Relaxed crystal structures

Ag6Si2O7 (C2/m), relaxed in r2SCAN:
{"group": "C2/m", "cell": {"a": 12.829, "b": 9.782, "c": 10.599, "beta": 105.9}, "sites": [["Ag", "4i", 0.4616, 0, 0.6298], ["Ag", "8j", 0.0065, 0.1529, 0.342], ["Ag", "8j", 0.0812, 0.3585, 0.1442], ["Ag", "8j", 0.1853, 0.1795, 0.8666], ["Ag", "8j", 0.2253, 0.3253, 0.6252], ["Si", "4i", 0.1052, 0, 0.1267], ["Si", "4i", 0.1997, 0, 0.6136], ["Si", "4i", 0.344, 0, 0.1244], ["O", "2a", 0, 0, 0], ["O", "4i", 0.2097, 0, 0.0651], ["O", "4i", 0.2482, 0, 0.7758], ["O", "4i", 0.2978, 0, 0.5423], ["O", "4i", 0.373, 0, 0.2842], ["O", "8j", 0.1103, 0.1363, 0.2144], ["O", "8j", 0.1131, 0.3613, 0.9307], ["O", "8j", 0.1253, 0.1367, 0.5665]]}

Ag2Be3O4 (R-3m), relaxed in r2SCAN:
{"group": "R-3m", "cell": {"a": 5.714, "c": 18.846}, "sites": [["Ag", "3a", 0, 0, 0], ["Ag", "9e", 0.5, 0, 0], ["Be", "18h", 0.1641, 0.8359, 0.1306], ["O", "6c", 0, 0, 0.1091], ["O", "18h", 0.4886, 0.5114, 0.1137]]}

Ag2HfO3 (C2/m), relaxed in r2SCANh:
{"group": "C2/m", "cell": {"a": 5.715, "b": 9.873, "c": 6.655, "beta": 106.96}, "sites": [["Ag", "2a", 0, 0, 0], ["Ag", "2d", 0, 0.5, 0.5], ["Ag", "4h", 0, 0.1824, 0.5], ["Hf", "4g", 0, 0.3336, 0], ["O", "4i", 0.4593, 0, 0.1799], ["O", "8j", 0.3639, 0.3045, 0.176]]}
